Relaxed structures: P6222 NbSi2(10-11) on P6422 TaSi2(10-11)

1 cell of NbSi2(10-11) on 1 of TaSi2(10-11), with [1-210] along [1-210]; the film is strained by −0.4% and −0.4% in the plane and +0.2% along its normal. The learned potential PET-MAD placed the film on the substrate, for up to three pairs of terminations. DFT then relaxed up to 6 Å on each side of the interface, with the rest of the substrate held and the rest of the film rigid, and the same atoms of each slab alone.

The interface (12 Nb, 48 Si and 12 Ta atoms), relaxed in r2SCAN+rVV10:
72
Lattice="4.7672 0 0 -2.3836 7.7447 0 0 0 40.96" pbc="T T F"
Si 1.196 4.405 6.778
Si 2.389 6.527 7.153
Si 3.495 1.55 7.773
Ta -1.166 4.128 7.804
Ta -0.016 7.005 8.303
Ta 1.166 2.293 8.908
Si 1.27 4.859 9.095
Si -0.005 0.018 9.348
Si -1.25 5.566 10.045
Si 3.513 2.993 10.088
Si 2.367 0.804 10.669
Si 1.247 3.687 11.238
Ta 1.2 6.331 11.22
Ta -0.002 1.5 11.798
Ta -1.192 4.444 12.369
Si -1.134 7.043 12.397
Si 2.384 2.193 12.895
Si 1.134 7.741 13.505
Si 1.134 5.195 13.562
Si 0 2.998 14.172
Ta 1.192 0.748 14.698
Si -1.134 5.893 14.67
Ta 2.385 3.691 15.279
Si 3.634 1.492 15.884
Ta 1.193 6.64 15.857
Si 0.002 4.39 16.383
Si 1.136 2.193 16.995
Si -1.245 7.387 17.047
Si 2.387 5.197 17.666
Si 3.636 0.343 18.167
Ta 3.578 2.943 18.184
Ta 0 5.886 18.761
Ta 1.198 1.092 19.342
Si 1.255 3.687 19.379
Si 2.385 6.586 19.878
Si 3.524 1.838 20.542
Si -1.245 4.388 20.492
Si 0.004 7.389 21.156
Si 1.25 2.535 21.658
Nb 1.197 5.136 21.677
Nb 0.002 0.336 22.257
Nb 3.579 3.284 22.843
Si -1.127 5.883 22.881
Si 2.388 1.031 23.377
Si 1.142 4.03 24.039
Si 1.143 6.578 23.991
Si 0.004 1.837 24.657
Si -1.13 4.73 25.163
Nb -1.18 7.332 25.19
Nb 2.388 2.531 25.769
Nb 1.201 5.476 26.35
Si 3.641 0.331 26.383
Si 0.005 3.229 26.885
Si 1.144 1.032 27.499
Si -1.24 6.232 27.553
Si 2.391 4.033 28.166
Nb 3.584 1.779 28.696
Si 1.256 6.926 28.667
Nb 0.006 4.728 29.268
Si 1.258 2.554 29.839
Nb -1.178 7.652 29.851
Si 2.371 5.43 30.419
Si 3.525 3.243 31.003
Si 3.525 0.677 31.051
Si 0.001 6.209 31.721
Si 1.255 1.381 31.976
Nb 1.18 3.936 32.179
Nb 2.377 6.969 32.788
Nb 3.579 2.11 33.294
Si -1.25 4.679 33.308
Si 0.021 7.423 33.909
Si 1.165 1.711 34.297

The slab of P6422 TaSi2(10-11) alone (24 Si and 12 Ta atoms), relaxed in r2SCAN+rVV10:
36
Lattice="4.7672 0 0 -2.3836 7.7447 0 0 0 26.88" pbc="T T F"
Si 1.196 4.405 6.686
Si 2.389 6.527 7.061
Si 3.495 1.55 7.681
Ta -1.166 4.128 7.712
Ta -0.016 7.005 8.211
Ta 1.166 2.293 8.816
Si 1.27 4.859 9.003
Si -0.005 0.018 9.256
Si 3.513 2.993 9.996
Si -1.25 5.566 9.953
Si 2.367 0.804 10.577
Si 1.247 3.687 11.146
Ta 1.2 6.331 11.129
Ta -0.002 1.5 11.706
Ta -1.192 4.444 12.277
Si -1.134 7.043 12.305
Si 2.384 2.193 12.803
Si 1.134 7.741 13.413
Si 1.134 5.195 13.47
Si 0 2.998 14.08
Ta 1.192 0.748 14.606
Si -1.134 5.893 14.578
Ta 2.382 3.697 15.19
Si 3.621 1.508 15.769
Ta 1.205 6.617 15.782
Si -0.017 4.385 16.322
Si 1.133 2.209 16.902
Si -1.243 7.401 16.965
Si 2.397 5.182 17.647
Si 3.688 0.332 17.981
Ta 3.535 2.917 18.106
Ta -0.004 5.941 18.668
Ta 1.289 1.104 19.216
Si 1.102 3.677 19.238
Si 2.4 6.494 19.784
Si 3.644 0.932 20.296

The strained slab of P6222 NbSi2(10-11) alone (12 Nb and 24 Si atoms), relaxed in r2SCAN+rVV10:
36
Lattice="4.7672 0 0 -2.3836 7.7447 0 0 0 26.88" pbc="T T F"
Si -1.178 5.369 6.617
Si 0.007 7.476 7.119
Nb 1.24 5.107 7.632
Si 1.13 2.525 7.66
Nb -0.002 0.269 8.173
Nb 3.545 3.292 8.735
Si -1.101 5.882 8.922
Si 2.392 1.042 9.249
Si 1.139 6.55 9.892
Si 1.131 3.999 9.96
Si -0.021 1.817 10.533
Si -1.144 4.692 11.106
Nb -1.178 7.328 11.101
Nb 2.38 2.507 11.684
Si 3.633 0.31 12.3
Nb 1.194 5.454 12.267
Si -0.003 3.208 12.802
Si 1.137 1.011 13.416
Si -1.247 6.21 13.471
Si 2.383 4.012 14.083
Nb 3.576 1.757 14.613
Si 1.248 6.905 14.584
Nb -0.002 4.707 15.186
Si 1.25 2.533 15.756
Nb -1.186 7.631 15.768
Si 2.363 5.409 16.336
Si 3.518 3.221 16.92
Si 3.517 0.656 16.968
Si -0.007 6.188 17.638
Si 1.248 1.359 17.893
Nb 1.172 3.915 18.096
Nb 2.369 6.948 18.705
Nb 3.572 2.088 19.211
Si -1.258 4.658 19.226
Si 0.013 7.402 19.827
Si 1.157 1.69 20.215

The interface (12 Nb, 48 Si and 12 Ta atoms), relaxed in r2SCAN+rVV10:
72
Lattice="4.7672 0 0 -2.3836 7.7447 0 0 0 40.32" pbc="T T F"
Si 1.168 1.004 6.636
Si 1.222 3.471 6.649
Si 2.37 6.359 7.213
Si 3.621 1.493 7.662
Ta -1.18 4.091 7.746
Ta -0.03 7.064 8.315
Si 1.221 4.837 8.89
Ta 1.18 2.248 8.995
Si 2.349 7.736 9.382
Si -1.269 5.537 10.021
Si 3.513 2.984 10.07
Si 2.393 0.772 10.686
Si 1.247 3.705 11.206
Ta 1.185 6.3 11.227
Ta 0 1.495 11.79
Ta -1.192 4.444 12.372
Si -1.134 7.043 12.401
Si 2.384 2.193 12.898
Si 1.134 7.741 13.509
Si 1.134 5.195 13.565
Si 0 2.998 14.175
Ta 1.196 0.745 14.708
Si -1.141 5.892 14.675
Ta 2.382 3.688 15.283
Si 3.633 1.491 15.891
Ta 1.188 6.639 15.867
Si -0.001 4.387 16.386
Si 1.134 2.191 17.003
Si -1.25 7.385 17.054
Si 2.385 5.192 17.67
Si 3.633 0.34 18.174
Ta 3.577 2.94 18.191
Ta -0.001 5.885 18.765
Ta 1.196 1.088 19.348
Si 1.253 3.685 19.384
Si 2.383 6.583 19.883
Si 3.523 1.834 20.546
Si -1.246 4.386 20.495
Si 0.002 7.386 21.165
Si 1.251 2.532 21.666
Nb 1.195 5.132 21.682
Nb 0.002 0.332 22.262
Nb 3.581 3.281 22.848
Si -1.129 5.877 22.885
Si 2.386 1.028 23.385
Si 1.141 4.024 24.046
Si 1.148 6.575 24
Si 0.005 1.832 24.663
Si -1.13 4.725 25.172
Nb -1.181 7.326 25.193
Nb 2.386 2.524 25.77
Si 3.641 0.325 26.392
Nb 1.202 5.469 26.359
Si 0.005 3.222 26.894
Si 1.145 1.025 27.508
Si -1.24 6.225 27.563
Si 2.391 4.027 28.175
Nb 3.586 1.771 28.674
Si 1.252 6.923 28.662
Nb 0.012 4.721 29.261
Si 1.259 2.519 29.904
Nb -1.188 7.66 29.862
Si 2.378 5.44 30.392
Si 3.513 0.699 31.032
Si 3.531 3.248 30.984
Si -0.004 6.236 31.747
Nb 1.191 3.969 32.152
Si 1.237 1.419 32.327
Nb 2.373 6.95 32.729
Nb 3.599 2.125 33.24
Si -1.241 4.684 33.288
Si -0.006 7.626 33.808

The slab of P6422 TaSi2(10-11) alone (24 Si and 12 Ta atoms), relaxed in r2SCAN+rVV10:
36
Lattice="4.7672 0 0 -2.3836 7.7447 0 0 0 26.88" pbc="T T F"
Si 1.168 1.004 6.855
Si 1.222 3.471 6.868
Si 2.37 6.359 7.432
Si 3.621 1.493 7.881
Ta -1.18 4.091 7.965
Ta -0.03 7.064 8.534
Si 1.221 4.837 9.108
Ta 1.18 2.248 9.214
Si 2.349 7.736 9.601
Si -1.269 5.537 10.24
Si 3.513 2.984 10.289
Si 2.393 0.772 10.905
Si 1.247 3.705 11.425
Ta 1.185 6.3 11.446
Ta 0 1.495 12.009
Ta -1.192 4.444 12.591
Si -1.134 7.043 12.619
Si 2.384 2.193 13.117
Si 1.134 7.741 13.727
Si 1.134 5.195 13.784
Si 0 2.998 14.394
Ta 1.196 0.744 14.912
Si -1.137 5.896 14.897
Ta 2.388 3.694 15.493
Si 3.634 1.487 16.133
Ta 1.187 6.625 16.132
Si -0.016 4.384 16.614
Si 1.125 2.195 17.181
Si -1.264 7.406 17.267
Si 2.409 5.202 17.996
Ta 3.547 2.93 18.384
Si 3.671 0.379 18.569
Ta 0.008 5.923 18.922
Ta 1.261 1.112 19.467
Si 1.117 3.659 19.525
Si 2.427 6.589 20.062

The strained slab of P6222 NbSi2(10-11) alone (12 Nb and 24 Si atoms), relaxed in r2SCAN+rVV10:
36
Lattice="4.7672 0 0 -2.3836 7.7447 0 0 0 26.88" pbc="T T F"
Si -0.429 2.56 6.659
Si -1.228 4.779 6.844
Si -0.112 7.262 7.467
Nb 1.158 5.039 7.99
Si 1.335 2.51 8.121
Nb -0.031 0.341 8.503
Nb 3.564 3.267 9.211
Si -1.203 5.859 9.16
Si 2.385 0.969 9.641
Si 1.12 6.532 10.245
Si 1.104 3.999 10.364
Si -0.007 1.796 10.943
Si -1.145 4.702 11.471
Nb -1.196 7.301 11.485
Nb 2.373 2.498 12.076
Si 3.629 0.307 12.693
Nb 1.189 5.451 12.66
Si -0.007 3.204 13.195
Si 1.133 1.007 13.809
Si -1.252 6.207 13.864
Si 2.379 4.009 14.476
Nb 3.574 1.753 14.976
Si 1.239 6.905 14.963
Nb 0 4.703 15.562
Si 1.247 2.501 16.205
Nb -1.2 7.642 16.163
Si 2.366 5.423 16.693
Si 3.501 0.681 17.333
Si 3.519 3.23 17.285
Si -0.016 6.218 18.048
Nb 1.179 3.952 18.453
Si 1.224 1.401 18.628
Nb 2.361 6.932 19.03
Nb 3.587 2.107 19.541
Si -1.253 4.666 19.59
Si -0.018 7.608 20.109

The interface (12 Nb, 48 Si and 12 Ta atoms), relaxed in r2SCAN+rVV10:
72
Lattice="4.7672 0 0 -2.3836 7.7447 0 0 0 40.32" pbc="T T F"
Si 0.037 4.104 6.556
Si -1.279 7.089 7.07
Ta 1.236 1.884 7.192
Ta 2.379 4.822 7.666
Si 3.633 2.615 8.075
Ta 3.563 0.065 8.247
Si -0.009 5.537 8.612
Si 1.14 0.778 9.426
Si 1.12 3.347 9.367
Si 2.373 6.333 9.995
Si 3.631 1.515 10.496
Ta -1.194 4.114 10.501
Ta 0.003 7.042 11.107
Ta 1.194 2.247 11.698
Si 1.242 4.84 11.702
Si 2.384 7.737 12.186
Si -1.249 5.54 12.796
Si 3.518 2.994 12.852
Si 2.384 0.797 13.463
Si 1.249 3.692 13.96
Ta 1.192 6.291 13.989
Ta -0.001 1.489 14.576
Ta -1.191 4.437 15.156
Si -1.135 7.034 15.178
Si 2.385 2.188 15.677
Si 1.138 5.185 16.339
Si 1.133 7.736 16.291
Si 0.003 2.994 16.961
Ta 1.196 0.739 17.48
Si -1.133 5.886 17.461
Ta 2.385 3.686 18.053
Ta 1.198 6.635 18.636
Si 3.641 1.486 18.677
Si 0.002 4.384 19.171
Si 1.139 2.188 19.787
Si -1.244 7.381 19.839
Si 2.387 5.186 20.452
Si 3.633 0.333 20.955
Nb 3.583 2.934 20.971
Nb 0.002 5.878 21.551
Nb 1.194 1.082 22.137
Si 1.257 3.68 22.172
Si 2.386 6.573 22.671
Si 3.525 1.827 23.331
Si -1.239 4.377 23.284
Si 0.002 7.381 23.951
Si 1.25 2.526 24.457
Nb 1.204 5.129 24.485
Nb 0.002 0.325 25.06
Nb 3.581 3.276 25.64
Si -1.129 5.872 25.675
Si 2.385 1.023 26.177
Si 1.14 4.026 26.846
Si 1.141 6.571 26.791
Si 0.004 1.828 27.458
Si -1.131 4.721 27.959
Nb -1.187 7.318 27.989
Nb 2.387 2.523 28.573
Si 3.639 0.323 29.151
Nb 1.194 5.458 29.153
Si 0.008 3.237 29.695
Si 1.121 1.017 30.275
Si -1.248 6.232 30.377
Si 2.388 4.076 31.005
Nb 3.562 1.749 31.401
Si 1.188 6.918 31.442
Nb -0.038 4.697 32.141
Si 1.306 2.509 32.443
Nb -1.219 7.723 32.638
Si 2.244 5.587 33.216
Si 3.542 0.269 33.766
Si -0.468 2.55 33.885

The slab of P6422 TaSi2(10-11) alone (24 Si and 12 Ta atoms), relaxed in r2SCAN+rVV10:
36
Lattice="4.7672 0 0 -2.3836 7.7447 0 0 0 26.88" pbc="T T F"
Si 0.037 4.104 6.79
Si -1.279 7.089 7.304
Ta 1.236 1.884 7.426
Ta 2.379 4.822 7.9
Si 3.633 2.615 8.309
Ta 3.563 0.065 8.481
Si -0.009 5.537 8.846
Si 1.12 3.347 9.601
Si 1.14 0.778 9.66
Si 2.373 6.333 10.229
Si 3.631 1.515 10.73
Ta -1.194 4.114 10.735
Ta 0.003 7.042 11.341
Ta 1.194 2.247 11.932
Si 1.242 4.84 11.936
Si 2.384 7.737 12.42
Si -1.249 5.54 13.03
Si 3.518 2.994 13.086
Si 2.384 0.797 13.697
Si 1.249 3.692 14.194
Ta 1.192 6.291 14.223
Ta -0.005 1.495 14.808
Ta -1.184 4.434 15.405
Si -1.141 7.027 15.417
Si 2.383 2.2 15.923
Si 3.493 0 16.518
Si 1.125 5.208 16.625
Si 0.006 3.035 17.261
Ta 1.167 0.738 17.643
Si -1.178 5.891 17.754
Ta 2.354 3.666 18.358
Si 3.675 1.471 18.738
Ta 1.17 6.686 18.874
Si -0.049 4.445 19.415
Si -1.224 7.094 20.045
Si 1.847 1.606 20.161

The strained slab of P6222 NbSi2(10-11) alone (12 Nb and 24 Si atoms), relaxed in r2SCAN+rVV10:
36
Lattice="4.7672 0 0 -2.3836 7.7447 0 0 0 26.88" pbc="T T F"
Si 2.407 5.184 6.783
Si 3.527 0.341 7.31
Nb 3.625 2.897 7.28
Nb 0 5.831 7.854
Si 1.269 3.617 8.241
Nb 1.173 1.057 8.395
Si 2.401 6.555 8.832
Si -1.265 4.33 9.506
Si 3.51 1.809 9.596
Si -0.01 7.356 10.168
Si 1.252 2.506 10.657
Nb 1.188 5.108 10.671
Nb 0.008 0.307 11.301
Nb 3.584 3.256 11.877
Si -1.136 5.848 11.896
Si 2.386 1.003 12.401
Si 1.142 6.551 13.015
Si 1.141 4.006 13.07
Si 0.004 1.807 13.682
Si -1.13 4.7 14.183
Nb -1.186 7.297 14.212
Nb 2.387 2.502 14.796
Si 3.64 0.302 15.374
Nb 1.195 5.437 15.377
Si 0.008 3.216 15.918
Si 1.122 0.997 16.499
Si -1.248 6.211 16.6
Si 2.389 4.055 17.228
Nb 3.563 1.728 17.625
Si 1.188 6.898 17.665
Nb -0.037 4.677 18.364
Si 1.307 2.489 18.666
Nb -1.218 7.703 18.861
Si 2.245 5.566 19.439
Si 3.543 0.248 19.989
Si -0.467 2.53 20.108
